Relaxed surfaces of SnGeSSe (P21/m)

Miller indices refer to the conventional cell with roughly a = 11.1 Å, b = 3.9 Å, c = 4.5 Å, beta = 90.5°. A slab's termination, or an adsorbate's site, needn't be the most stable one. Unless it was free, the lattice is the bulk crystal's, which may come from another functional.

A (100) slab (2 Ge, 2 S, 2 Se and 2 Sn atoms), relaxed in r2SCAN+rVV10:
8
Lattice="3.8951 0 0 0 4.45 0 0 0 22.5355" pbc="T T F"
Ge 0.974 1.656 7.204
Se 2.921 4.396 7.257
S 0.974 2.048 9.574
Sn 2.921 3.805 9.921
Sn 0.974 0.329 12.615
S 2.921 2.085 12.961
Ge 2.921 2.478 15.332
Se 0.974 4.188 15.278

A (100) slab (2 Ge, 2 S, 2 Se and 2 Sn atoms), relaxed in r2SCAN+rVV10:
8
Lattice="3.8951 0 0 0 4.45 0 0 0 22.7932" pbc="T T F"
Sn 0.974 0.475 7.16
S 2.921 2.21 7.599
Se 0.974 4.337 9.794
Ge 2.921 2.636 9.965
Ge 0.974 1.656 12.828
Se 2.921 4.405 12.999
S 0.974 2.082 15.195
Sn 2.921 3.817 15.633
